Relaxed structures from a DFT study of these cases:
- an O vacancy near the interface of amorphous Al2O3 on amorphous InGa3Zn2O8
- an O vacancy with added N near the interface of amorphous Al2O3 on amorphous InGa3Zn2O8

They can include metastable forms and reference structures, such as a clean host or a free molecule. Learned potentials proposed many of the starting structures, and made any amorphous part.

A periodic cell (Al52Ga30In10NO157Zn20, charge +2, net moment 1 μB), relaxed in r2SCAN:
270
Lattice="11 0 0 0 11 0 0 0 25.3497" pbc="T T T"
Ga 8.46 4.064 0.19
O 7.59 9.339 0.297
In 2.512 3.932 0.397
O 10.461 9.202 0.473
Zn 7.12 0.262 0.666
Zn 3.505 0.694 0.674
O 5.588 7.098 0.675
Ga 5.566 5.177 0.99
Ga 3.544 7.263 0.974
O 9.065 5.631 1.093
O 1.615 7.678 1.126
O 5.745 3.199 1.197
O 3.711 5.389 1.267
O 0.13 0.918 1.436
O 8.995 2.969 1.559
In 0.087 6.249 1.562
Ga 8.803 8.97 1.603
Zn 1.228 9.568 1.604
O 3.065 10.104 1.635
O 2.876 2.286 1.672
Zn 10.916 2.889 1.695
O 5.994 0.361 2.264
O 0.878 4.415 2.319
O 8.688 10.68 2.307
Ga 5.979 2.136 2.633
O 9.754 7.697 2.557
O 3.963 7.861 2.712
O 6.115 5.628 2.809
Zn 8.22 6.288 2.853
Ga 10.227 0.402 3.022
O 7.293 8.227 2.976
Zn 8.733 3.613 3.325
Ga 5.666 7.45 3.333
Ga 3.696 9.845 3.337
Ga 2.839 2.046 3.47
O 0.308 9.864 3.465
O 0.915 6.695 3.728
In 7.081 10.256 3.736
O 7.311 2.386 3.874
O 4.627 2.635 3.872
Zn 4.851 4.682 3.928
O 2.849 0.359 4.096
Ga 1.322 4.767 4.103
Ga 10.746 8.115 4.072
O 10.024 1.888 4.161
Zn 2.8 7.113 4.211
O 5.243 9.661 4.349
O 8.712 5.182 4.36
O 1.756 2.93 4.624
O 3.122 5.233 4.639
O 2.807 8.883 4.957
O 8.677 10.702 5.018
O 5.125 7.229 5.124
Zn 1.522 10.411 5.056
Ga 8.326 1.533 5.218
Ga 5.441 2.462 5.584
O 5.929 4.25 5.623
O 10.131 8.023 5.744
O 0.541 4.711 5.824
Zn 10.741 2.886 5.856
O 6.577 1.066 5.964
Ga 4.443 8.832 5.963
In 7.814 4.957 6.302
Zn 4.81 5.883 6.407
O 8.786 2.823 6.486
In 2.427 3.863 6.61
Zn 10.785 6.304 6.689
O 0.555 10.319 6.66
O 4.031 2.441 6.764
In 9.156 9.61 6.771
O 4.469 10.441 6.957
O 7.109 9.197 7.197
Ga 6.248 10.801 7.339
O 0.952 2.451 7.46
O 9.229 5.698 7.528
O 1.393 7.054 7.469
O 6.323 6.056 7.621
O 3.671 5.101 7.744
Ga 0.874 8.745 7.731
Zn 1.512 0.567 7.803
O 4.197 8.056 7.771
O 8.941 0.28 8.122
Ga 4.467 1.945 8.481
In 8.08 2.2 8.513
O 10.161 8.836 8.494
O 6.154 1.177 8.628
Zn 2.92 6.717 8.728
Ga 3.848 9.81 8.685
In 6.207 7.85 8.762
O 3.181 0.763 8.93
Ga 5.469 4.856 8.927
O 2.009 9.604 8.854
O 7.151 4.014 8.95
Ga 0.389 2.755 9.249
Zn 8.805 5.136 9.311
O 9.661 3.233 9.544
O 5.506 9.733 9.576
O 4.553 3.322 9.681
O 0.283 0.903 9.76
O 1.665 3.977 9.789
Ga 9.632 10.951 9.836
O 4.885 6.325 9.945
Ga 9.536 7.916 9.947
O 7.813 7.309 9.959
Zn 1.944 0.094 10.408
O 10.106 6.243 10.393
Zn 6.317 0.24 10.551
O 8.214 1.013 10.571
O 2.16 6.968 10.616
Ga 3.118 3.371 10.829
O 9.822 9.487 11.009
In 0.817 5.435 11.166
O 3.042 9.821 11.29
O 2.486 1.793 11.547
In 9.164 2.587 11.681
Zn 7.876 6.322 11.748
Ga 4.464 6.394 11.757
Ga 2.236 8.325 11.907
O 5.345 1.033 12.032
O 0.027 3.542 11.963
O 3.541 4.712 12.036
O 8.237 4.463 12.132
O 6.111 6.922 12.393
Zn 3.719 0.166 12.532
O 10.326 1.101 12.836
Ga 1.11 1.579 12.822
Ga 9.887 9.111 12.862
O 3.529 7.495 12.979
O 8.538 7.84 12.966
O 0.673 8.347 12.997
O 0.666 5.656 13.28
Ga 6.205 1.872 13.389
O 2.002 0.076 13.489
Ga 6.773 8.253 13.533
O 8.051 2.125 13.621
O 6.006 3.685 13.643
Al 0.085 4.069 13.68
Al 7.844 4.094 13.825
Zn 4.132 4.154 13.759
O 6.6 10.049 13.761
O 1.31 2.873 14.083
Al 0.751 7.071 14.273
O 9.747 10.037 14.441
Ga 9.477 0.954 14.596
O 9.579 4.042 14.589
O 7.533 5.608 14.783
Al 3.788 7.513 14.824
O 4.248 5.715 15.011
O 5.544 1.367 15.098
O 5.816 7.622 15.083
O 3.417 9.323 15.077
Al 2.048 10.486 15.13
O 2.136 6.801 15.27
O 10.384 7.292 15.325
Al 6.518 10.855 15.299
O 3.33 3.441 15.497
Al 5.919 5.792 15.618
Al 8.826 6.495 15.708
O 8.108 0.378 15.911
O 10.585 1.915 15.906
Al 1.487 2.518 15.851
Al 2.599 5.135 15.875
Al 10 9.002 15.945
O 2.338 0.968 16.033
O 0.731 9.666 16.034
Al 4.84 2.705 16.149
O 0.889 4.288 16.15
O 8.32 8.216 16.076
Al 9.907 3.594 16.399
O 5.886 4.125 16.468
O 5.802 9.821 16.512
Al 6.649 8.222 16.716
Al 4.131 9.39 16.717
O 8.195 2.88 16.935
O 9.077 5.2 16.928
O 4.134 7.673 16.986
O 6.762 6.373 17.175
Al 7.414 4.424 17.345
Al 8.082 1.226 17.471
O 4.407 1.948 17.645
O 2.73 5.324 17.617
O 2.974 10.21 17.645
O 1.638 2.533 17.816
Al 1.225 9.63 17.764
Al 2.781 1.035 17.908
Al 2.975 6.999 18.121
O 10.285 9.114 18.096
Al 1.275 4.356 18.218
O 1.501 7.96 18.225
O 6.648 0.634 18.331
O 10.391 3.473 18.266
O 6.972 8.547 18.444
O 9.465 0.824 18.505
O 0.987 0.208 18.603
Al 0.029 1.816 18.573
O 0.219 5.73 18.638
Al 7.366 6.846 18.904
Al 10.856 7.442 18.945
Al 9.568 5.059 19.008
O 7.635 4.749 19.082
O 9.1 6.868 19.119
Al 5.234 1.551 19.185
Al 6.502 10.073 19.335
Al 9.573 10.245 19.34
O 4.86 9.357 19.62
O 3.511 0.938 19.664
O 3.587 6.823 19.748
O 1.982 4.261 20.016
O 6.074 2.889 20.121
O 6.081 6.424 20.056
O 8.068 10.082 20.222
O 0.559 1.894 20.31
Al 1.094 0.14 20.468
Al 6.243 4.686 20.473
O 5.804 0.437 20.631
Al 5.041 7.825 20.576
O 2.227 9.739 20.561
Al 3.065 5.482 20.742
O 0.308 7.496 20.671
Al 3.905 10.465 20.654
O 9.82 4.782 20.816
O 10.566 10.274 20.772
Al 1.426 3.083 21.219
O 4.476 4.579 21.341
Al 6.615 1.792 21.465
Al 0.206 5.86 21.539
Al 1.891 8.143 21.46
O 6.377 8.517 21.62
O 3.738 8.226 21.82
O 1.991 6.278 21.903
Al 7.714 9.533 21.86
O 8.324 2.193 21.997
O 7.29 4.779 21.991
Al 8.868 3.935 22.06
O 2.781 2.446 22.231
O 1.129 0.316 22.281
O 0.621 4.103 22.385
O 3.997 10.93 22.488
Al 4.22 3.401 22.64
Al 10.821 10.07 22.577
O 9.222 9.085 22.72
O 5.702 2.435 22.849
O 7.171 10.985 22.905
Al 2.575 0.836 23.016
O 10.361 6.241 23.101
O 1.009 8.688 23.055
O 5.213 6.336 23.338
Al 6.76 5.693 23.406
Al 4.356 7.803 23.363
Al 8.463 1.185 23.506
Al 5.428 10.745 23.522
Al 9.37 7.577 23.63
O 9.312 3.962 23.847
O 10.086 0.531 23.891
Al 0.031 4.536 23.959
O 7.725 7.076 24.023
O 5.38 9.083 24.115
O 4.115 3.506 24.411
Al 1.316 7.501 24.513
O 3.089 7.627 24.541
O 2.044 0.738 24.675
Al 5.777 2.591 24.755
O 6.75 4.57 24.843
O 5.167 0.817 24.932
O 7.555 1.852 24.868
Al 0.375 1.213 25.005
O 0.56 3.045 25.039
O 1.065 5.625 24.962
Al 6.564 8.098 24.972
N 10.51 8.081 25.055

A periodic cell (Al52Ga30In10NO157Zn20, charge +3), relaxed in r2SCAN:
270
Lattice="11 0 0 0 11 0 0 0 25.3497" pbc="T T T"
Ga 8.486 4.063 0.2
O 10.496 9.205 0.303
O 7.543 9.257 0.28
In 2.526 3.906 0.425
Zn 7.11 0.211 0.68
Zn 3.502 0.667 0.684
O 5.621 7.135 0.798
Ga 5.573 5.194 1.026
Ga 3.56 7.273 0.989
O 9.091 5.635 1.105
O 1.575 7.671 1.095
O 5.74 3.218 1.215
O 3.71 5.397 1.256
O 0.101 0.86 1.409
O 9.025 2.966 1.554
In 0.11 6.198 1.613
Zn 1.235 9.561 1.63
O 3.078 10.054 1.614
O 2.865 2.252 1.684
Zn 10.942 2.83 1.718
Ga 8.504 8.867 1.754
O 5.963 0.354 2.279
O 0.911 4.363 2.321
O 8.618 10.639 2.298
O 9.764 7.736 2.47
Ga 5.973 2.135 2.632
O 3.906 7.825 2.744
O 6.122 5.625 2.853
Zn 8.21 6.214 2.872
Ga 10.171 0.351 3.004
O 7.292 8.219 3.102
Zn 8.768 3.564 3.34
Ga 3.664 9.802 3.338
Ga 5.63 7.455 3.355
O 0.297 9.846 3.441
Ga 2.844 2.02 3.488
O 0.877 6.665 3.707
In 7.016 10.346 3.843
O 7.325 2.351 3.859
O 4.627 2.619 3.882
Zn 4.861 4.667 3.97
Ga 10.713 8.105 4.04
O 2.836 0.321 4.08
O 10.029 1.874 4.122
Ga 1.323 4.718 4.114
Zn 2.764 7.078 4.265
O 5.216 9.575 4.327
O 8.738 5.142 4.37
O 1.748 2.886 4.642
O 3.108 5.197 4.64
O 2.771 8.86 4.973
O 8.726 10.697 4.996
O 5.075 7.19 5.139
Zn 1.5 10.402 5.056
Ga 8.346 1.52 5.22
Ga 5.446 2.417 5.591
O 5.95 4.204 5.641
O 10.098 7.995 5.706
O 0.542 4.687 5.827
O 6.562 0.969 5.882
Zn 10.756 2.853 5.863
Ga 4.409 8.8 5.982
In 7.824 4.937 6.321
Zn 4.819 5.848 6.429
O 8.794 2.793 6.487
In 2.425 3.844 6.632
Zn 10.787 6.299 6.671
O 0.529 10.301 6.651
O 4.033 2.422 6.761
In 9.168 9.594 6.767
O 4.462 10.421 6.943
O 7.115 9.175 7.162
O 1.415 7.045 7.421
Ga 6.24 10.765 7.357
O 0.957 2.428 7.469
O 9.249 5.675 7.529
O 6.334 6.043 7.623
Ga 0.883 8.726 7.72
Zn 1.498 0.537 7.819
O 3.671 5.082 7.756
O 4.194 8.049 7.797
O 8.946 0.256 8.131
Ga 4.474 1.945 8.483
In 8.101 2.188 8.526
O 10.169 8.785 8.467
O 6.171 1.195 8.577
Zn 2.919 6.702 8.723
Ga 3.845 9.815 8.69
In 6.217 7.843 8.755
O 1.999 9.623 8.83
O 3.199 0.756 8.937
O 7.176 4.01 8.947
Ga 5.496 4.848 8.949
Ga 0.403 2.749 9.26
Zn 8.827 5.128 9.318
O 9.675 3.227 9.547
O 5.543 9.765 9.521
O 4.574 3.315 9.689
O 0.29 0.899 9.768
O 1.679 3.978 9.781
Ga 9.636 10.955 9.85
O 4.904 6.32 9.95
Ga 9.542 7.909 9.941
O 7.816 7.313 9.959
Zn 1.957 0.108 10.419
O 10.107 6.239 10.403
Zn 6.328 0.249 10.547
O 8.215 1.021 10.57
O 2.152 6.978 10.592
Ga 3.13 3.375 10.827
O 9.831 9.483 10.997
In 0.828 5.437 11.161
O 3.067 9.817 11.264
O 2.492 1.801 11.546
In 9.167 2.596 11.685
Zn 7.886 6.328 11.747
Ga 4.481 6.393 11.761
Ga 2.243 8.328 11.889
O 5.352 1.036 12.024
O 0.035 3.547 11.957
O 3.543 4.72 12.031
O 8.238 4.468 12.132
O 6.121 6.925 12.399
Zn 3.728 0.163 12.526
O 10.328 1.109 12.832
Ga 1.113 1.589 12.818
Ga 9.894 9.115 12.853
O 3.531 7.499 12.966
O 8.544 7.846 12.964
O 0.682 8.357 12.986
O 0.677 5.664 13.274
Ga 6.205 1.879 13.385
O 2.006 0.078 13.472
Ga 6.781 8.261 13.533
O 8.052 2.134 13.622
O 6.004 3.692 13.64
Al 0.086 4.08 13.673
Al 7.842 4.101 13.824
Zn 4.128 4.158 13.756
O 6.597 10.055 13.761
O 1.306 2.882 14.082
Al 0.756 7.081 14.263
O 9.745 10.046 14.429
Ga 9.476 0.963 14.591
O 9.582 4.062 14.587
O 7.531 5.61 14.79
Al 3.787 7.521 14.809
O 4.245 5.723 15.004
O 5.541 1.375 15.094
O 5.813 7.63 15.081
O 3.415 9.33 15.068
Al 2.043 10.491 15.116
O 2.137 6.814 15.268
O 10.386 7.301 15.312
Al 6.516 10.865 15.296
O 3.325 3.449 15.494
Al 5.913 5.798 15.615
Al 8.832 6.499 15.698
Al 1.484 2.528 15.846
O 8.107 0.387 15.908
O 10.582 1.927 15.907
Al 2.599 5.147 15.87
Al 9.995 9.009 15.927
O 2.329 0.972 16.025
O 0.727 9.67 16.024
Al 4.836 2.715 16.143
O 8.319 8.218 16.071
O 0.887 4.301 16.156
Al 9.91 3.61 16.393
O 5.879 4.133 16.47
O 5.801 9.834 16.515
Al 6.642 8.227 16.705
Al 4.127 9.399 16.706
O 8.196 2.902 16.926
O 9.082 5.219 16.937
O 4.138 7.686 16.991
O 6.755 6.378 17.178
Al 7.41 4.442 17.339
Al 8.082 1.248 17.457
O 4.394 1.96 17.641
O 2.73 5.335 17.614
O 2.974 10.216 17.644
O 1.636 2.542 17.813
Al 1.22 9.637 17.751
Al 2.772 1.042 17.894
Al 2.973 7.009 18.116
O 10.281 9.122 18.098
Al 1.28 4.365 18.212
O 1.499 7.972 18.234
O 6.641 0.672 18.325
O 10.391 3.487 18.265
O 6.964 8.558 18.435
O 9.459 0.84 18.498
O 0.986 0.214 18.593
Al 0.026 1.828 18.561
O 0.23 5.737 18.675
Al 7.366 6.86 18.894
Al 10.85 7.456 18.944
Al 9.567 5.066 18.999
O 7.629 4.755 19.085
O 9.098 6.876 19.123
Al 5.218 1.582 19.18
Al 6.492 10.099 19.29
Al 9.561 10.26 19.326
O 4.86 9.377 19.626
O 3.489 0.958 19.664
O 3.586 6.834 19.748
O 2.018 4.269 20.024
O 6.029 2.923 20.145
O 6.09 6.45 20.068
O 8.045 10.097 20.202
O 0.566 1.907 20.299
Al 1.103 0.155 20.45
Al 6.258 4.713 20.477
O 5.786 0.463 20.621
Al 5.035 7.844 20.565
O 2.232 9.747 20.584
Al 3.915 10.502 20.65
O 0.296 7.515 20.68
O 9.816 4.784 20.813
Al 3.075 5.501 20.76
O 10.56 10.308 20.754
Al 1.446 3.083 21.208
O 4.498 4.67 21.444
Al 1.88 8.138 21.43
Al 6.601 1.808 21.468
Al 0.212 5.846 21.513
O 6.337 8.535 21.663
O 3.72 8.194 21.822
Al 7.67 9.57 21.838
O 1.979 6.294 21.91
O 8.315 2.202 21.998
O 7.296 4.791 22
Al 8.874 3.932 22.053
O 2.796 2.452 22.233
O 1.13 0.332 22.271
O 0.63 4.096 22.374
O 3.995 10.935 22.49
Al 10.78 10.143 22.552
Al 4.225 3.405 22.657
O 9.195 9.126 22.662
O 7.153 0.013 22.895
O 5.704 2.438 22.867
Al 2.576 0.843 23.016
O 10.401 6.245 23.083
O 0.931 8.712 23.114
Al 6.838 5.688 23.439
Al 4.365 7.902 23.368
Al 8.446 1.195 23.511
Al 9.399 7.599 23.497
Al 5.422 10.795 23.54
O 5.409 6.571 23.581
O 9.318 3.971 23.843
O 10.08 0.528 23.867
Al 0.044 4.519 23.951
O 7.841 7.046 24.043
O 5.352 9.157 24.161
O 4.128 3.538 24.422
Al 1.366 7.429 24.523
O 3.112 7.617 24.543
O 2.042 0.729 24.672
Al 5.785 2.607 24.779
O 7.553 1.835 24.891
O 6.771 4.568 24.866
Al 6.508 8 24.878
N 10.598 8.226 24.891
O 5.153 0.852 24.952
Al 0.375 1.209 24.993
O 0.568 3.034 25.038
O 1.056 5.614 24.97

A periodic cell (Al52Ga30In10NO157Zn20, charge +3, net moment 2 μB), relaxed in r2SCAN:
270
Lattice="11 0 0 0 11 0 0 0 25.3497" pbc="T T T"
O 9.715 5.219 0.075
N 0.355 7.92 0.155
O 7.496 9.151 0.278
In 2.463 3.795 0.401
Zn 7.161 0.101 0.579
Zn 3.666 0.679 0.63
O 5.731 7.001 0.843
Ga 3.774 7.13 0.905
Ga 5.593 4.981 0.989
O 0.961 8.563 1.073
O 5.745 3.075 1.156
O 3.748 5.29 1.242
O 0.062 0.81 1.457
In 0.035 5.931 1.469
Ga 8.743 8.67 1.523
O 3.261 10.05 1.554
O 2.936 2.19 1.667
O 8.771 3.321 1.739
Zn 1.42 10.436 1.77
O 6.112 0.311 2.213
Zn 10.563 2.717 2.165
O 8.739 10.404 2.202
O 0.831 4.193 2.35
O 9.755 7.422 2.474
Ga 6.005 2.06 2.62
O 3.998 7.768 2.636
O 6.157 5.339 2.809
Ga 5.75 7.197 3.142
O 7.334 8.156 3.129
Ga 10.07 0.153 3.228
Zn 7.994 4.247 3.225
Ga 3.758 9.755 3.29
O 1.116 6.629 3.412
Ga 2.845 1.987 3.471
O 0.377 9.832 3.502
In 7.092 10.211 3.721
Ga 10.993 8.042 3.806
O 2.714 0.243 3.901
O 4.637 2.5 3.874
O 7.274 2.515 3.865
O 10.108 1.849 4.026
Zn 4.837 4.537 3.977
Ga 1.371 4.687 4.059
Zn 2.939 7.026 4.215
Zn 8.518 7.095 4.277
O 5.237 9.748 4.372
O 3.138 5.147 4.647
O 1.79 2.856 4.66
O 8.546 5.296 4.669
O 2.849 8.819 4.898
O 8.802 10.768 4.861
O 5.139 7.179 4.982
Ga 8.374 1.647 5.078
Zn 1.584 10.345 5.106
O 9.983 7.93 5.367
Ga 5.465 2.39 5.595
O 5.904 4.187 5.677
O 0.553 4.712 5.744
Zn 10.794 2.863 5.807
O 6.67 1.024 5.884
Ga 4.498 8.81 5.911
Zn 4.843 5.887 6.35
O 8.874 2.771 6.465
In 2.458 3.827 6.61
In 7.769 4.832 6.583
O 0.533 10.226 6.647
Zn 10.79 6.266 6.663
In 9.255 9.627 6.69
O 4.04 2.374 6.759
O 4.509 10.433 6.917
O 7.182 9.19 7.084
O 1.451 7.021 7.337
Ga 6.298 10.782 7.266
O 0.967 2.433 7.457
O 9.285 5.734 7.608
O 6.303 6.103 7.609
O 3.717 5.087 7.719
O 4.222 8.053 7.712
Zn 1.47 0.531 7.828
Ga 0.935 8.679 7.757
O 9.019 0.212 8.137
O 10.174 8.638 8.342
Ga 4.508 1.923 8.477
In 8.133 2.129 8.474
O 6.199 1.143 8.578
Ga 3.877 9.825 8.637
O 7.175 3.997 8.703
Zn 2.961 6.702 8.686
In 6.237 7.871 8.741
O 2.032 9.615 8.83
O 3.217 0.746 8.93
Ga 5.449 4.857 8.877
Ga 0.413 2.763 9.245
Zn 8.898 5.096 9.367
O 9.666 3.211 9.54
O 5.526 9.722 9.546
O 4.605 3.308 9.679
O 0.32 0.909 9.761
O 1.693 3.985 9.779
O 4.895 6.324 9.926
Ga 9.546 7.885 9.877
Ga 9.659 10.974 9.878
O 7.816 7.321 9.956
Zn 1.999 0.135 10.421
Zn 6.326 0.228 10.531
O 10.099 6.251 10.481
O 2.142 7.004 10.548
O 8.224 1.018 10.568
Ga 3.153 3.377 10.816
O 9.877 9.457 10.944
In 0.857 5.449 11.163
O 3.06 9.836 11.295
O 2.509 1.817 11.562
In 9.168 2.599 11.685
Ga 4.495 6.404 11.738
Zn 7.901 6.354 11.74
O 0.019 3.575 11.948
Ga 2.236 8.335 11.865
O 5.365 1.036 12.015
O 3.55 4.734 12.016
O 8.206 4.47 12.107
O 6.123 6.936 12.401
Zn 3.746 0.164 12.548
O 10.344 1.123 12.827
Ga 1.133 1.593 12.835
Ga 9.906 9.107 12.815
O 3.524 7.499 12.944
O 8.538 7.866 12.961
O 0.688 8.36 12.982
O 0.708 5.669 13.281
Ga 6.209 1.886 13.375
O 2.03 0.099 13.512
Ga 6.776 8.275 13.534
O 8.057 2.15 13.621
O 5.994 3.697 13.653
Al 0.076 4.098 13.66
Al 7.828 4.125 13.813
Zn 4.117 4.189 13.751
O 6.583 10.066 13.771
O 1.293 2.904 14.086
Al 0.767 7.088 14.264
O 9.74 10.056 14.388
Ga 9.476 0.975 14.581
O 9.573 4.099 14.584
O 7.517 5.636 14.782
Al 3.783 7.537 14.769
O 4.243 5.748 15.014
O 5.545 1.39 15.085
O 5.797 7.654 15.091
O 3.404 9.319 15.105
Al 2.045 10.509 15.155
O 2.144 6.84 15.284
O 10.379 7.314 15.291
Al 6.51 10.877 15.307
O 3.32 3.48 15.495
Al 5.909 5.829 15.628
Al 8.826 6.515 15.692
O 8.114 0.392 15.91
O 10.567 1.958 15.904
Al 1.473 2.566 15.85
Al 2.615 5.18 15.904
Al 9.986 9.026 15.875
O 2.296 1.009 16.048
O 0.698 9.704 16.044
Al 4.84 2.739 16.117
O 8.317 8.237 16.074
O 0.897 4.328 16.177
Al 9.881 3.624 16.395
O 5.871 4.161 16.475
O 5.79 9.853 16.529
Al 6.634 8.25 16.723
Al 4.122 9.389 16.745
O 8.179 2.914 16.939
O 9.054 5.234 16.935
O 4.185 7.697 17.106
O 6.758 6.404 17.192
Al 7.396 4.459 17.349
Al 8.096 1.254 17.463
O 4.392 1.97 17.601
O 2.958 10.249 17.635
O 2.736 5.353 17.664
Al 1.202 9.667 17.778
Al 2.76 1.075 17.896
O 1.636 2.595 17.86
Al 1.235 4.413 18.181
Al 2.984 7.026 18.194
O 1.52 8.003 18.241
O 10.308 9.135 18.164
O 6.654 0.685 18.333
O 10.369 3.51 18.276
O 6.984 8.59 18.447
O 9.465 0.857 18.521
O 0.176 5.78 18.536
O 0.99 0.263 18.617
Al 0.025 1.866 18.601
Al 7.363 6.894 18.915
Al 10.873 7.468 18.949
Al 9.559 5.111 18.988
Al 5.211 1.602 19.131
O 7.616 4.784 19.098
O 9.095 6.907 19.183
Al 6.511 10.116 19.32
Al 9.575 10.277 19.361
O 3.507 1.009 19.642
O 4.877 9.387 19.663
O 3.489 6.891 19.883
O 5.969 2.957 20.101
O 6.05 6.483 20.07
O 1.837 4.465 20.212
O 8.061 10.105 20.238
O 0.553 1.955 20.345
Al 1.105 0.195 20.478
Al 6.221 4.736 20.454
O 2.275 9.813 20.543
O 5.77 0.472 20.603
O 0.476 7.359 20.644
Al 5.05 7.891 20.643
Al 3.943 10.57 20.638
O 9.841 4.805 20.814
O 10.594 10.282 20.777
Al 3.04 5.57 20.929
Al 1.369 3.134 21.323
Al 6.567 1.827 21.399
Al 1.923 8.245 21.395
O 4.476 4.692 21.495
Al 0.26 5.773 21.57
O 6.366 8.568 21.722
O 8.285 2.118 21.792
Al 8.835 3.846 21.909
O 3.736 8.239 21.892
Al 7.747 9.553 21.882
O 7.277 4.775 21.954
O 2.769 2.459 22.246
O 2.047 6.346 22.24
O 1.143 0.345 22.287
O 0.601 4.159 22.516
O 4.017 10.963 22.494
Al 10.843 10.086 22.587
Al 4.217 3.378 22.664
O 9.256 9.069 22.703
O 5.725 2.444 22.825
O 7.216 10.986 22.937
O 1.027 8.702 22.959
Al 2.579 0.84 23.05
O 10.616 6.418 23.202
Al 8.534 1.277 23.417
Al 6.807 5.658 23.405
Al 4.257 7.895 23.471
Al 5.473 10.711 23.491
O 9.294 3.602 23.602
O 5.392 6.6 23.653
Al 9.429 7.626 23.69
O 10.1 0.505 23.869
Al 1.375 7.036 23.888
O 7.836 6.989 23.999
Al 10.889 4.46 24.158
O 5.286 9.118 24.229
O 4.136 3.455 24.425
O 2.056 0.736 24.718
Al 5.812 2.559 24.719
O 2.985 7.569 24.66
O 6.757 4.489 24.791
Al 6.489 7.92 24.833
O 5.286 0.795 24.896
O 7.659 1.882 24.863
Al 0.354 1.217 25.035
O 1.298 5.462 24.956
O 0.476 2.971 25.102
Ga 8.477 3.772 25.346
O 10.045 8.399 25.259
